Relaxed crystal structures

YNi2Sn (Fm-3m), relaxed in r2SCAN:
{"group": "Fm-3m", "cell": {"a": 6.446}, "sites": [["Ni", "8c", 0.25, 0.25, 0.25], ["Y", "4b", 0.5, 0.5, 0.5], ["Sn", "4a", 0, 0, 0]]}

Y2SnBi (R-3m), relaxed in r2SCAN:
{"group": "R-3m", "cell": {"a": 4.326, "c": 22.819}, "sites": [["Y", "6c", 0, 0, 0.2497], ["Sn", "3a", 0, 0, 0], ["Bi", "3b", 0, 0, 0.5]]}

Y2SnBi (Cmcm), relaxed in r2SCAN:
{"group": "Cmcm", "cell": {"a": 4.507, "b": 24.069, "c": 4.37}, "sites": [["Y", "4c", 0, 0.4388, 0.25], ["Y", "4c", 0, 0.1815, 0.25], ["Sn", "4c", 0, 0.0465, 0.25], ["Bi", "4c", 0, 0.3119, 0.25]]}

La2SnBi (Cmcm), relaxed in r2SCAN:
{"group": "Cmcm", "cell": {"a": 4.789, "b": 25.463, "c": 4.575}, "sites": [["La", "4c", 0, 0.4379, 0.25], ["La", "4c", 0, 0.1827, 0.25], ["Sn", "4c", 0, 0.0431, 0.25], ["Bi", "4c", 0, 0.3118, 0.25]]}
